Relaxed structures: amorphous SiO2/HfO2 with an oxide layer of 50% Ba and 50% Lu

Each slab has the added oxide between SiO2 below and HfO2 above. Learned potentials melted, quenched and relaxed it. DFT then relaxed only its middle, for up to 12 steps.

A slab (Ba4Hf24Lu4O106Si24), relaxed in r2SCAN:
162
Lattice="10.5 0 0 0 10.5 0 0 0 30" pbc="T T F"
O 4.233 2.712 5.522
O 6.726 3.791 5.452
O 1.91 1.123 5.911
O 9.252 4.657 5.948
Si 5.255 3.833 6.137
O 4.84 5.424 6.116
O 0.233 6.815 6.265
O 0.331 9.541 6.287
Si 3.357 1.663 6.438
Si 7.985 3.82 6.48
O 4.16 0.255 6.666
O 8.543 8.26 6.741
O 8.288 2.269 6.798
Si 10.364 5.351 6.903
Si 10.164 8.204 6.9
Si 1.011 0.326 7.013
O 1.026 4.237 7.046
O 6.202 9.382 7.14
O 4.175 7.852 7.272
Si 4.406 6.244 7.481
Si 4.647 9.438 7.519
O 10.489 1.35 7.718
O 2.946 2.609 7.719
O 5.408 3.419 7.734
Si 7.622 9.087 7.793
O 7.623 4.59 7.87
O 3.037 5.492 7.872
Si 8.918 1.454 8.037
Si 2.288 4.052 8.047
O 8.337 10.475 8.13
O 1.908 10.267 8.237
O 9.9 5.67 8.436
O 10.433 8.205 8.514
Si 6.268 4.406 8.723
O 5.475 5.844 8.69
O 4.267 9.809 9.06
O 7.386 8.302 9.179
O 8.599 2.178 9.434
Si 10.288 6.881 9.441
O 1.946 3.982 9.627
Si 2.773 10.265 9.578
O 6.373 3.865 10.194
O 1.063 6.381 10.307
O 2.881 1.055 10.434
O 2.203 8.972 10.451
O 9.195 7.347 10.629
Si 8.101 8.589 10.613
O 8.73 10.105 10.782
Si 8.812 1.294 10.875
Si 1.679 4.982 10.867
O 10.31 1.682 11.409
Ba 4.945 1.888 11.36
O 0.48 4.267 11.743
O 3.053 5.235 11.695
O 7.695 1.737 11.928
O 7.029 8.431 11.856
Si 2.729 8.945 11.95
O 4.336 8.785 11.956
Ba 7.675 4.439 12.126
O 5.437 6.398 12.334
Si 0.531 2.756 12.421
Si 5.604 7.997 12.609
Si 4.274 5.266 12.812
O 2.155 10.275 12.793
O 2.014 2.536 12.946
O 5.147 3.934 12.95
O 1.929 7.936 13.029
O 9.952 2.796 13.691
Si 1.459 9.251 13.923
O 4.821 0.553 14.029
Ba 8.067 0.107 14.098
O 3.712 5.789 14.225
O 5.695 8.329 14.175
O 10.482 9.505 14.409
Lu 2.892 1.375 14.462
O 2.449 9.662 15.161
Si 10.462 2.929 15.281
O 0.716 4.331 15.425
O 0.954 1.645 15.581
Lu 2.09 5.846 15.563
Hf 4.754 9.791 15.589
Ba 5.801 6.272 16.11
O 9.095 2.79 16.165
O 6.596 9.618 16.33
O 0.932 7.475 16.369
O 3.817 0.894 16.533
O 9.042 0.145 16.564
O 8.711 7.53 16.63
Lu 0.729 10.126 16.561
O 4.098 8.186 16.733
O 3.335 5.112 17.023
Si 10.164 7.418 17.344
Hf 8.039 9.226 17.61
Hf 9.056 1.744 17.919
O 10.181 8.863 18.156
O 0.319 0.84 18.318
O 7.413 5.889 18.356
O 10.258 6.241 18.491
Lu 3.826 1.22 18.625
O 10.223 3.318 18.621
O 5.033 6.598 18.642
Hf 3.912 8.372 18.675
O 5.13 10.036 18.688
O 7.637 3.013 18.84
O 4.663 3.246 18.776
O 2.397 9.725 18.775
Hf 3.676 5.063 18.921
O 7.85 0.329 18.97
Hf 8.79 4.733 19.12
O 2.594 6.971 19.359
O 7.415 8.352 19.498
Hf 0.813 10.239 19.944
O 2.068 4.584 19.981
O 2.237 1.49 20.07
Hf 6.458 6.596 20.072
Hf 0.909 2.938 20.213
Hf 6.146 3.272 20.183
Hf 0.91 6.506 20.225
Hf 6.398 10.023 20.203
O 5.407 1.377 20.593
O 5.09 8.348 20.646
O 10.172 1.334 20.735
O 7.522 4.88 20.665
O 10.177 4.882 20.717
O 4.995 4.957 20.658
O 0.156 8.351 20.67
O 1.01 3.117 22.32
O 6.26 3.12 22.319
O 1.007 6.608 22.321
O 6.259 6.61 22.321
O 1.006 10.108 22.317
O 6.255 10.113 22.315
O 3.732 3.11 22.519
O 8.981 3.111 22.513
O 3.73 6.608 22.52
O 8.98 6.61 22.517
O 3.727 10.106 22.513
O 8.979 10.112 22.507
Hf 4.841 1.358 22.801
Hf 10.093 1.361 22.799
Hf 4.847 4.86 22.807
Hf 10.096 4.861 22.803
Hf 4.842 8.358 22.803
Hf 10.093 8.36 22.8
Hf 2.257 3.107 23.907
Hf 7.508 3.109 23.903
Hf 2.256 6.605 23.908
Hf 7.508 6.61 23.906
Hf 2.255 10.104 23.904
Hf 7.507 10.11 23.899
O 0.959 1.362 24.273
O 3.4 1.352 24.326
O 6.211 1.364 24.272
O 8.652 1.358 24.324
O 0.963 4.86 24.281
O 3.405 4.856 24.333
O 6.214 4.863 24.282
O 8.655 4.859 24.327
O 0.959 8.357 24.276
O 3.401 8.357 24.331
O 6.211 8.365 24.274
O 8.652 8.363 24.325

A slab (Ba4Hf24Lu4O106Si24), relaxed in r2SCAN:
162
Lattice="10.5 0 0 0 10.5 0 0 0 30" pbc="T T F"
O 2.177 1.953 5.273
O 4.917 3.121 5.535
O 10.025 1.533 5.691
O 7.594 2.522 5.787
O 1.139 9.95 5.793
O 7.888 10.375 5.92
Si 3.613 2.255 6.046
Si 1.027 1.058 6.051
O 4.228 0.771 6.22
Si 8.544 1.323 6.336
O 7.317 7.693 6.317
Si 6.32 3.353 6.372
O 6.665 4.953 6.38
O 0.892 7.412 6.532
O 9.104 5.886 6.653
O 3.289 8.769 6.671
Si 1.653 8.799 6.84
O 0.946 4.78 6.874
Si 7.343 9.203 6.92
Si 7.544 6.204 6.96
Si 0.102 6.146 7.182
Si 4.272 9.977 7.19
O 3.107 3.1 7.346
O 5.803 9.532 7.312
O 1.308 1.248 7.657
O 6.145 2.661 7.851
Si 2.081 4.221 7.881
O 8.712 1.345 7.98
O 3.034 5.487 8.237
O 8.376 9.32 8.2
O 1.35 9.315 8.382
O 7.179 6.339 8.539
O 3.615 0.023 8.575
Si 2.012 0.276 8.768
O 10.498 6.438 8.761
Si 8.544 0.18 9.104
O 1.33 3.626 9.195
O 4.885 7.128 9.167
Si 5.828 3.152 9.383
O 4.946 4.5 9.391
Si 4.007 5.798 9.436
Si 6.366 6.933 9.775
O 1.783 1.106 10.122
O 9.844 10.301 10.078
O 7.38 0.606 10.16
O 7.187 3.48 10.222
O 4.981 2.119 10.276
Si 10.04 6.395 10.296
Si 1.476 2.686 10.539
O 6.907 8.218 10.523
O 8.947 5.29 10.66
O 1.554 8.429 10.727
O 3.302 6.199 10.844
O 9.571 7.843 10.821
O 6.373 5.843 11.001
Si 0.05 9.142 11.036
Si 7.534 4.721 11.212
O 2.825 3.321 11.251
O 0.795 5.974 11.256
Si 2.035 7.038 11.44
Si 4.165 2.524 11.648
O 0.313 2.772 11.598
Si 7.489 0.601 11.778
O 5.135 9.228 11.987
Si 6.636 8.506 12.122
O 3.627 1.069 12.191
O 7.823 9.628 12.354
O 8.435 1.651 12.498
O 0.278 9.628 12.551
O 6.102 0.931 12.654
O 5.026 3.384 12.713
Si 4.691 0.045 12.822
O 7.713 4.441 12.78
O 2.349 7.253 12.979
Ba 10.268 4.352 13.266
O 6.588 7.484 13.31
Ba 4.621 6.022 13.596
Lu 6.904 2.691 13.756
Lu 9.789 0.531 13.908
Lu 2.12 9.133 14.111
O 4.151 10.136 14.256
O 1.139 0.377 14.874
O 9.146 2.445 15.016
O 8.724 9.88 15.291
O 3.529 7.773 15.43
O 6.018 2.072 15.486
O 0.846 8.206 15.643
Ba 6.021 9.51 16.149
Ba 2.314 1.823 16.59
Hf 9.918 9.21 16.683
Hf 2.34 7.642 16.934
Hf 9.131 2.353 17.002
O 4.34 3.874 16.969
O 7.633 3.697 17.29
Hf 5.82 2.528 17.358
O 0.25 3.501 17.417
O 10.325 0.592 17.496
O 4.529 0.918 17.516
O 7.528 1.084 17.54
O 2.214 5.809 17.708
O 8.702 8.05 17.696
O 5.594 6.543 18.184
O 0.786 8.439 18.287
O 3.494 8.541 18.277
Hf 4.069 5.004 18.584
Lu 7.387 5.334 18.653
Hf 0.78 4.802 18.83
O 9.488 5.722 18.853
O 2.234 0.526 19.097
O 6.122 9.662 19.13
O 5.687 4.123 19.308
O 2.535 3.772 19.377
Hf 4.228 0.361 19.46
Hf 7.569 0.651 19.461
O 9.273 2.047 19.481
Hf 0.284 0.446 19.563
O 5.814 1.752 19.596
Hf 9.572 7.769 19.587
O 8.974 9.774 19.646
Hf 5.53 7.862 19.79
Hf 2.251 8.323 20.023
O 3.894 6.521 20.147
O 0.886 6.617 20.145
O 7.483 6.962 20.161
O 4.034 9.191 20.609
O 0.649 9.289 20.647
O 0.493 4.122 20.883
O 7.668 4.162 20.898
O 3.89 1.529 21.212
O 0.604 1.623 21.273
O 7.626 1.604 21.341
Hf 5.861 3.105 21.316
O 4.108 4.03 21.342
Hf 9.306 3.039 21.486
Hf 2.356 3.134 21.5
O 2.317 7.531 21.912
O 5.819 7.53 21.907
O 9.331 7.527 21.911
Hf 0.589 5.993 22.111
Hf 4.089 5.997 22.109
Hf 7.594 5.995 22.109
O 2.338 5.008 22.608
O 5.839 5.011 22.606
O 9.338 5.004 22.616
O 2.322 10.101 22.589
O 5.827 10.103 22.577
O 9.322 10.098 22.592
Hf 0.568 0.7 23.136
Hf 4.069 0.702 23.126
Hf 7.57 0.702 23.138
O 2.328 2.038 23.291
O 5.826 2.038 23.293
O 9.329 2.034 23.309
Hf 2.325 8.434 23.718
Hf 5.826 8.438 23.713
Hf 9.328 8.43 23.719
O 4.078 7.183 23.85
O 7.579 7.185 23.847
O 0.579 7.179 23.856
O 0.574 9.62 24.438
O 4.081 9.624 24.429
O 7.568 9.623 24.438

A slab (Ba4Hf24Lu4O106Si24), relaxed in r2SCAN:
162
Lattice="10.5 0 0 0 10.5 0 0 0 29" pbc="T T F"
O 7.251 0.693 5.108
O 0.292 7.362 5.138
O 4.544 0.043 5.191
O 9.718 9.804 5.223
O 3.735 7.748 5.333
O 1.915 9.595 5.263
O 5.562 2.706 5.581
O 0.119 4.393 5.556
Si 5.759 1.071 5.745
Si 0.486 8.895 5.708
Si 3.477 9.357 5.713
Si 8.717 0.44 5.84
O 9.642 1.796 5.838
O 4.323 5.068 5.838
Si 0.344 5.976 6.035
Si 3.5 6.407 6.295
Si 5.507 4.121 6.453
O 1.92 6.02 6.512
Si 10.071 3.192 6.55
O 6.832 5.11 6.585
O 9.479 6.137 6.965
O 5.866 0.78 7.341
O 8.721 3.647 7.315
O 0.529 8.757 7.342
O 3.595 9.379 7.342
O 8.28 10.356 7.311
Si 8.234 5.179 7.452
O 4.152 6.838 7.722
O 6.113 8.684 7.727
O 0.654 3.058 7.766
O 5.189 3.599 7.961
Si 6.819 10.139 7.994
Si 4.563 8.34 8.146
O 0.574 0.648 8.338
Si 0.458 9.596 8.714
Si 0.636 2.085 9.05
O 7.955 5.62 8.976
O 1.627 8.795 9.528
O 6.794 10.457 9.55
Si 5.168 3.553 9.619
O 4.276 8.495 9.701
O 9.747 9.609 9.802
O 4.478 2.092 9.95
O 1.949 2.408 9.931
O 9.923 2.208 10.117
O 6.656 3.247 10.292
O 4.442 4.758 10.388
Si 8.755 5.777 10.389
O 9.555 7.178 10.409
Si 2.898 8.964 10.471
O 9.997 4.731 10.579
O 2.986 0.078 10.7
Si 3.155 1.7 10.748
Si 9.301 8.637 11.015
Si 6.777 10.217 11.14
Si 9.948 3.282 11.344
O 7.724 8.885 11.299
O 7.681 5.714 11.56
Ba 5.489 7.005 11.671
O 7.223 1.096 11.84
Si 7.023 2.713 11.785
O 5.446 9.708 11.825
O 2.981 8.238 11.864
O 8.552 3.246 12.171
Ba 2.392 4.973 12.164
O 3.226 1.923 12.344
O 0.612 3.183 12.409
O 9.955 8.847 12.487
Lu 3.839 10.376 12.923
O 6.224 3.357 13.019
Lu 7.797 4.999 13.598
O 8.8 6.828 13.856
Si 9.211 8.36 13.916
O 1.823 6.727 14.12
O 5.855 5.875 14.218
O 2.282 9.619 14.206
O 8.061 9.327 14.458
Si 1.56 8.229 14.627
Ba 0.977 2.101 14.697
O 4.563 0.546 14.821
O 2.536 4.153 14.827
O 4.781 8.31 14.855
O 10.499 8.607 14.968
O 8.949 3.908 15.098
Ba 4.94 3.12 15.293
Si 5.25 6.845 15.363
Hf 2.1 5.67 16.011
Hf 3.665 9.786 15.99
O 4.108 6.071 16.244
O 2.132 8.081 16.177
O 0.002 6.251 16.253
Lu 7.151 9.289 16.309
O 6.397 7.144 16.521
O 2.494 0.79 16.682
Hf 9.538 4.565 16.769
O 1.043 4.067 17.11
O 7.525 0.66 17.19
Hf 0.291 7.913 17.391
O 8.921 8.705 17.481
O 5.032 9.628 17.464
O 5.338 4.313 17.852
O 8.1 5.43 17.924
O 9.118 2.959 18.195
O 1.731 6.313 18.221
Hf 5.854 6.23 18.281
O 1.52 9.32 18.327
Hf 2.35 0.764 18.648
Hf 8.176 1.201 18.863
O 4.066 1.806 18.899
O 4.319 7.375 19.105
O 1.28 2.283 19.15
Hf 1.463 4.247 19.175
O 6.843 7.845 19.193
O 10.334 7.635 19.43
Hf 5.217 9.181 19.411
Hf 4.998 3.361 19.537
Hf 8.304 4.23 19.531
Hf 8.685 8.664 19.536
O 6.956 2.619 19.659
Lu 2.171 7.868 19.717
O 9.601 10.476 19.708
O 3.302 4.627 19.953
O 10.224 4.855 19.994
O 6.543 5.176 20.032
O 3.359 9.952 20.009
O 6.878 10.315 19.952
O 1.514 3.736 21.646
O 5.014 3.734 21.644
O 8.511 3.736 21.647
O 1.515 8.986 21.643
O 5.012 8.983 21.644
O 8.511 8.986 21.641
O 1.514 1.012 21.838
O 5.013 1.01 21.839
O 8.512 1.012 21.838
O 1.512 6.261 21.837
O 5.013 6.258 21.838
O 8.512 6.26 21.838
Hf 3.261 5.145 22.127
Hf 6.762 5.145 22.129
Hf 10.262 5.146 22.13
Hf 3.262 10.395 22.13
Hf 6.762 10.395 22.129
Hf 10.263 10.398 22.125
Hf 1.514 2.481 23.23
Hf 5.014 2.48 23.227
Hf 8.513 2.481 23.229
Hf 1.514 7.731 23.226
Hf 5.013 7.729 23.228
Hf 8.513 7.731 23.225
O 3.264 3.772 23.6
O 6.76 3.772 23.602
O 10.262 3.774 23.602
O 3.262 9.022 23.601
O 6.763 9.022 23.6
O 10.262 9.024 23.595
O 3.263 1.331 23.656
O 6.763 1.331 23.655
O 10.263 1.333 23.654
O 3.262 6.58 23.652
O 6.763 6.581 23.654
O 10.263 6.584 23.653

A slab (Ba4Hf24Lu4O106Si24), relaxed in r2SCAN:
162
Lattice="10.5 0 0 0 10.5 0 0 0 29" pbc="T T F"
O 6.674 5.241 5.166
O 9.338 4.465 5.307
O 5.724 2.921 5.411
O 8.583 6.984 5.396
O 5.652 0.36 5.54
O 3.814 4.537 5.621
O 0.122 8.522 5.638
O 7.84 9.416 5.634
O 0.932 2.723 5.683
Si 8.158 5.497 5.796
O 5.369 8.294 5.786
O 1.144 0.239 5.881
Si 5.435 4.437 5.865
O 3.397 1.702 5.974
O 3.029 6.829 6.003
Si 9.041 8.372 6.052
Si 5.002 1.686 6.157
Si 6.322 9.556 6.2
Si 0.051 3.935 6.261
Si 1.845 1.586 6.383
O 1.177 5.092 6.483
O 2.973 9.179 6.528
Si 1.333 9.261 6.485
Si 2.759 5.348 6.584
Si 4.019 7.942 6.618
O 5.596 4.886 7.427
O 8.157 5.403 7.423
O 5.412 1.902 7.702
O 9.838 3.473 7.655
O 8.956 8.503 7.674
O 6.14 9.698 7.818
O 1.737 1.59 8.003
O 0.969 8.95 8.041
O 4.577 7.365 8.055
O 3.217 5.222 8.167
Si 8.679 4.283 8.474
Si 4.744 5.787 8.48
O 9.903 0.354 8.736
Si 9.995 9.21 8.687
O 7.448 3.324 8.932
Si 6.149 2.356 9.037
Si 0.766 1.214 9.253
Ba 7.452 7.157 9.406
O 3.985 10.025 9.383
Si 5.663 10.02 9.382
O 6.486 0.921 9.698
O 5.042 3.216 9.819
O 9.127 5.053 9.768
O 5.348 5.831 9.931
O 0.432 2.58 10.095
O 9.649 8.683 10.19
O 1.586 0.175 10.286
O 1.39 5.386 10.326
O 2.343 8.041 10.417
O 6.079 8.928 10.425
Si 2.86 9.613 10.474
Si 1.211 3.849 10.92
O 2.674 3.155 11.073
Si 4.271 2.922 11.199
Si 1.704 6.745 11.217
O 4.541 1.331 11.38
Si 9.412 8.184 11.837
Ba 8.114 4.203 11.929
O 8.163 7.195 11.908
O 0.283 7.232 11.963
O 3.382 9.752 12.052
Ba 5.167 7.202 12.308
O 4.878 3.758 12.407
O 0.461 3.931 12.352
O 2.512 6.284 12.517
Si 4.554 0.322 12.656
O 9.449 9.372 12.97
Ba 1.196 1.02 13.142
O 7.018 2.177 13.087
O 5.915 10.083 13.084
O 3.973 1.305 13.813
Lu 0.761 5.735 13.754
Hf 7.559 0.529 14.034
Hf 5.397 2.906 14.172
O 6.562 4.691 14.232
O 9.234 4.87 14.416
O 9.414 1.397 14.55
O 4.699 7.481 14.668
O 3.961 4.028 15.103
O 0.402 7.306 15.096
Si 7.81 4.951 15.186
O 6.266 1.355 15.386
O 1.784 2.402 15.37
Lu 9.927 9.137 15.461
O 1.358 4.792 15.68
O 7.803 9.813 15.732
O 1.27 10.161 15.699
Lu 9.948 2.955 15.857
Si 2.623 3.75 15.915
O 7.408 6.292 16.118
Hf 5.071 6.821 16.319
O 7.961 3.82 16.381
Hf 2.117 0.978 16.82
Lu 1.09 6.587 16.975
Hf 6.203 10.473 16.957
O 4.074 0.553 17.134
O 3.304 6.294 17.064
O 5.302 8.515 17.377
O 0.141 1.702 17.466
O 2.952 3.378 17.456
O 10.078 8.291 17.506
O 9.738 5.227 17.745
O 5.629 5.074 17.757
Hf 7.598 5.359 17.896
O 6.18 1.403 18.288
O 7.3 9.479 18.669
Hf 3.847 4.998 18.798
O 2.201 0.972 18.931
O 1.846 5.492 18.931
O 7.373 6.977 19.009
Hf 4.395 1.365 19.079
Hf 8.989 8.465 19.108
Hf 0.324 1.323 19.442
Hf 5.699 8.336 19.415
Hf 0.125 5.005 19.548
O 4.237 3.261 19.833
O 4.515 6.693 19.796
O 9.985 3.118 19.884
O 4.63 10.027 19.883
O 9.81 10.182 19.855
O 9.787 6.747 19.97
O 0.6 1.42 21.574
O 5.849 1.411 21.57
O 0.594 4.929 21.571
O 5.843 4.915 21.565
O 0.602 8.434 21.582
O 5.85 8.41 21.573
O 3.319 1.418 21.766
O 8.569 1.419 21.77
O 3.313 4.918 21.758
O 8.566 4.924 21.765
O 3.32 8.421 21.769
O 8.572 8.423 21.777
Hf 4.43 3.169 22.047
Hf 4.434 6.667 22.048
Hf 9.679 3.173 22.051
Hf 9.684 6.673 22.061
Hf 4.435 10.168 22.053
Hf 9.688 10.173 22.065
Hf 1.846 1.422 23.159
Hf 7.095 1.416 23.158
Hf 1.846 4.921 23.154
Hf 7.091 4.917 23.153
Hf 1.851 8.423 23.164
Hf 7.097 8.415 23.161
O 0.545 3.18 23.525
O 5.794 3.168 23.523
O 0.553 6.677 23.534
O 5.798 6.66 23.526
O 0.551 10.181 23.545
O 5.8 10.165 23.531
O 2.989 3.172 23.576
O 8.236 3.169 23.576
O 2.995 6.667 23.576
O 8.241 6.666 23.585
O 2.995 10.173 23.582
O 8.241 10.169 23.587

A slab (Ba4Hf24Lu4O106Si24), relaxed in r2SCAN:
162
Lattice="10.5 0 0 0 10.5 0 0 0 29" pbc="T T F"
O 9.456 5.36 5.203
O 6.75 5.894 5.224
O 4.896 7.964 5.198
O 4.37 0.25 5.499
O 0.571 7.324 5.499
O 1.628 4.806 5.585
O 2.514 9.02 5.6
O 4.18 5.397 5.657
Si 5.356 6.507 5.817
O 3.513 2.834 5.944
Si 0.357 5.767 5.938
Si 4.083 9.208 5.923
O 6.089 2.103 5.965
Si 8.049 5.33 6.029
O 0.042 10.028 5.953
Si 1.043 8.726 6.159
Si 4.574 1.642 6.317
Si 3.06 4.377 6.257
O 7.927 3.803 6.538
O 8.487 1.21 6.734
Si 7.349 2.369 6.946
Si 9.803 0.37 7.157
O 8.207 6.273 7.35
O 5.62 6.753 7.4
O 4.476 9.098 7.504
O 0.142 5.611 7.559
O 1.114 8.47 7.752
O 4.504 1.344 7.922
O 0.369 1.413 7.861
O 2.906 4.525 7.881
Si 4.758 7.742 8.338
O 9.441 9.755 8.286
O 6.78 2.412 8.482
Si 9.351 6.058 8.464
O 3.315 7.041 8.504
Si 0.017 8.71 8.909
Si 5.546 1.604 9.149
Si 2.773 5.581 9.099
O 9.606 7.44 9.244
Si 0.574 1.95 9.386
O 0.932 3.494 9.571
O 5.646 7.96 9.65
O 9.301 4.965 9.651
O 6.218 0.325 9.895
O 1.822 1.044 9.861
O 1.39 5.92 9.98
O 4.875 2.576 10.213
O 3.643 4.851 10.236
O 0.833 9.078 10.249
O 9.785 1.721 10.397
Si 0.263 4.722 10.436
Si 1.673 10.352 10.915
Si 3.981 3.528 11.147
Si 5.992 7.681 11.213
Si 6.78 0.115 11.429
O 2.997 9.727 11.46
O 8.432 10.36 11.566
O 7.148 6.708 11.685
O 4.547 7.063 11.74
Si 9.648 0.921 11.82
O 6.204 9.153 11.931
O 2.965 2.732 12.043
O 10.443 4.587 11.969
Lu 2.215 7.67 11.987
O 0.623 0.299 12.101
O 5.018 4.349 12.19
O 6.343 1.322 12.348
Ba 7.705 4.058 12.466
Si 4.35 5.748 12.706
O 2.768 5.742 12.92
O 9.294 1.822 13.14
O 0.545 7.828 13.143
Ba 4.122 0.99 13.46
Ba 8.488 7.95 13.693
O 3.155 8.606 13.764
O 5.1 6.047 14.107
Ba 0.922 4.635 14.496
O 9.959 10.243 14.64
Si 9.241 1.171 14.709
O 8.633 5.08 14.813
Lu 1.128 8.927 14.817
O 7.68 1.042 15.145
O 6.053 3.185 15.129
Hf 4.266 7.775 15.152
O 10.032 2.21 15.686
O 3.299 3.142 15.717
Hf 4.716 4.595 15.717
O 10.357 7.645 15.844
O 5.985 8.479 15.772
O 3.408 6.178 16.088
Si 7.887 5.05 16.214
O 6.414 5.707 16.293
O 2.859 8.748 16.307
Hf 6.736 2.029 16.574
O 7.903 3.679 17.161
O 4.951 1.227 17.411
O 8.561 6.06 17.37
O 1.29 3.52 17.481
O 1.537 1.009 17.591
Lu 6.712 7.609 17.584
O 8.35 1.185 17.707
Hf 10.287 2.106 17.73
Hf 3.127 2.586 17.665
O 4.922 3.954 17.668
O 1.283 6.136 17.691
Hf 10.112 7.388 17.744
Hf 2.803 7.538 17.896
O 4.738 6.971 18.104
O 8.672 8.706 18.206
O 1.006 8.623 18.49
O 6.357 9.299 18.872
O 3.38 9.239 19.016
Hf 4.902 0.092 19.154
O 10.056 3.496 19.232
Hf 1.234 4.796 19.177
Lu 8.396 4.816 19.221
Hf 4.672 5.294 19.21
Hf 1.609 10.333 19.229
Hf 8.151 10.375 19.184
O 3.054 3.86 19.276
O 10.154 0.721 19.52
O 6.58 5.972 19.616
O 10.041 6.196 19.645
O 3.149 1.219 19.653
O 2.925 6.328 19.723
O 6.587 1.18 19.758
O 1.322 5.107 21.334
O 4.829 5.108 21.335
O 8.323 5.105 21.337
O 1.322 10.357 21.333
O 4.832 10.357 21.335
O 8.323 10.355 21.338
O 1.321 2.381 21.526
O 4.824 2.382 21.528
O 8.321 2.38 21.534
O 1.324 7.632 21.525
O 4.826 7.632 21.529
O 8.324 7.631 21.531
Hf 3.074 1.268 21.817
Hf 6.573 1.265 21.822
Hf 10.071 1.266 21.82
Hf 3.075 6.518 21.817
Hf 6.575 6.515 21.821
Hf 10.073 6.517 21.819
Hf 1.323 3.852 22.915
Hf 4.824 3.852 22.918
Hf 8.323 3.851 22.92
Hf 1.325 9.102 22.916
Hf 4.827 9.102 22.918
Hf 8.326 9.101 22.92
O 3.072 2.704 23.341
O 6.571 2.701 23.348
O 10.074 2.703 23.345
O 3.072 5.144 23.287
O 6.573 5.142 23.294
O 10.072 5.144 23.291
O 3.075 7.954 23.343
O 6.575 7.951 23.347
O 10.077 7.953 23.343
O 3.075 10.394 23.286
O 6.574 10.392 23.296
O 10.074 10.394 23.293

A slab (Ba4Hf24Lu4O106Si24), relaxed in r2SCAN:
162
Lattice="10.5 0 0 0 10.5 0 0 0 29" pbc="T T F"
O 3.771 7.743 5.074
O 9.585 5.311 5.178
O 9.465 2.635 5.301
O 9.933 0.17 5.353
O 1.26 6.575 5.351
O 5.697 9.625 5.355
O 1.648 9.165 5.452
O 7.476 1.032 5.715
O 9.752 8.157 5.731
O 6.062 6.858 5.846
Si 2.315 7.725 5.771
Si 10.224 6.617 5.916
Si 5.131 8.196 5.861
Si 9.016 1.282 6.069
O 4.958 1.707 6.052
Si 9.757 3.975 6.106
Si 0.182 9.459 6.068
Si 6.038 0.501 6.178
O 5.662 4.224 6.42
O 0.708 3.971 6.823
Si 4.71 3.021 6.99
O 3.136 3.356 7.018
Si 5.891 5.716 7.02
O 8.655 4.036 7.295
O 2.402 7.455 7.381
O 4.741 8.423 7.432
O 9.818 6.382 7.487
O 0.458 9.829 7.644
O 6.136 0.165 7.738
O 9.345 1.273 7.689
Si 1.774 3.389 7.888
O 4.539 5.926 7.911
O 7.151 5.95 8.009
Si 8.667 5.42 8.129
Si 3.788 7.325 8.188
O 1.317 1.88 8.319
Si 0.189 0.711 8.478
O 5.104 2.772 8.534
O 8.38 9.646 8.96
Si 6.917 10.187 9.114
O 1.743 4.228 9.292
O 4.114 0.327 9.574
O 3.547 8.014 9.626
Si 5.112 1.648 9.746
O 9 5.415 9.711
O 5.981 9.041 9.818
Ba 10.025 8.211 9.934
O 0.336 0.241 10.003
O 6.623 1.074 9.991
Si 4.433 9.319 10.172
O 0.3 2.644 10.924
Si 1.265 3.962 10.859
O 4.671 2.405 11.109
Si 0.774 1.144 11.306
O 0.349 5.16 11.438
Si 9.211 5.471 11.391
O 2.358 1.149 11.584
O 4.112 9.289 11.742
O 2.547 3.724 11.804
O 9.139 6.975 11.959
Si 3.371 2.332 12.141
O 8.153 4.663 12.255
O 5.926 7.378 12.36
O 0.011 0.353 12.461
Si 4.676 8.222 12.85
Ba 6.525 2.834 13.466
Lu 7.337 6.442 13.542
O 3.453 7.388 13.495
O 3.918 2.074 13.597
Si 10.274 0.907 14.007
O 5.18 9.281 14.031
O 8.697 1.27 14.135
O 0.892 2.078 14.263
O 5.799 5.279 14.333
Ba 0.904 7.427 14.297
O 7.809 8.537 14.631
O 0.038 10.129 15.028
O 2.102 5.218 15.073
Ba 3.079 0.008 15.233
Si 6.342 8.986 15.161
O 9.047 4.69 15.27
Lu 4.054 6.173 15.257
Lu 0.668 3.8 15.479
Lu 8.548 0.095 15.993
O 5.814 7.7 16.028
O 6.434 10.377 15.977
O 2.688 7.902 16.071
O 6.848 3.018 16.194
O 9.503 2.421 16.328
Si 8.347 3.631 16.276
O 4.261 1.099 17.735
O 4.368 6.264 17.679
O 1.068 3.66 17.78
O 0.749 6.399 17.803
O 8.403 9.209 17.765
O 1.033 1.153 17.935
O 4.324 3.565 17.916
O 8.482 4.052 17.863
O 7.984 1.319 18.004
Hf 6.021 2.259 18.018
O 7.88 6.662 18.005
Hf 2.557 7.635 18.013
O 0.865 8.912 17.967
O 4.34 8.855 18.013
Hf 5.976 7.539 18.076
Hf 2.691 2.316 18.403
Hf 9.825 2.304 18.381
Hf 9.677 7.634 18.357
Hf 0.9 5.046 19.389
Hf 4.366 4.993 19.358
Hf 4.415 10.202 19.449
Hf 7.936 10.28 19.436
O 6.105 0.854 19.532
Hf 7.878 5.152 19.463
O 2.647 6.108 19.53
Hf 0.981 10.21 19.488
O 6.309 3.569 19.635
O 6.047 6.118 19.624
O 9.731 0.822 19.754
O 2.733 0.896 19.806
O 9.67 6.141 19.781
O 6.29 8.836 19.767
O 2.651 3.613 19.923
O 9.817 3.591 19.929
O 2.642 8.853 19.887
O 9.686 8.83 19.971
O 0.95 4.732 21.556
O 4.455 4.731 21.55
O 7.954 4.733 21.553
O 0.955 9.983 21.566
O 4.457 9.984 21.567
O 7.958 9.986 21.568
O 4.456 7.458 21.75
O 0.954 2.205 21.754
O 4.454 2.204 21.753
O 7.954 2.205 21.761
O 0.956 7.457 21.754
O 7.955 7.46 21.755
Hf 2.704 3.322 22.037
Hf 6.204 3.32 22.038
Hf 9.703 3.323 22.042
Hf 2.706 8.574 22.047
Hf 6.205 8.575 22.047
Hf 9.706 8.576 22.048
Hf 0.954 0.739 23.149
Hf 4.454 0.739 23.15
Hf 0.954 5.986 23.14
Hf 4.454 5.984 23.135
Hf 7.953 5.984 23.139
Hf 7.954 0.737 23.153
O 2.705 4.693 23.506
O 6.203 4.691 23.507
O 9.701 4.692 23.514
O 2.704 9.945 23.52
O 6.206 9.943 23.522
O 9.707 9.945 23.524
O 2.704 1.889 23.571
O 6.201 1.886 23.574
O 9.705 1.888 23.575
O 2.706 7.133 23.568
O 6.202 7.132 23.568
O 9.704 7.133 23.568
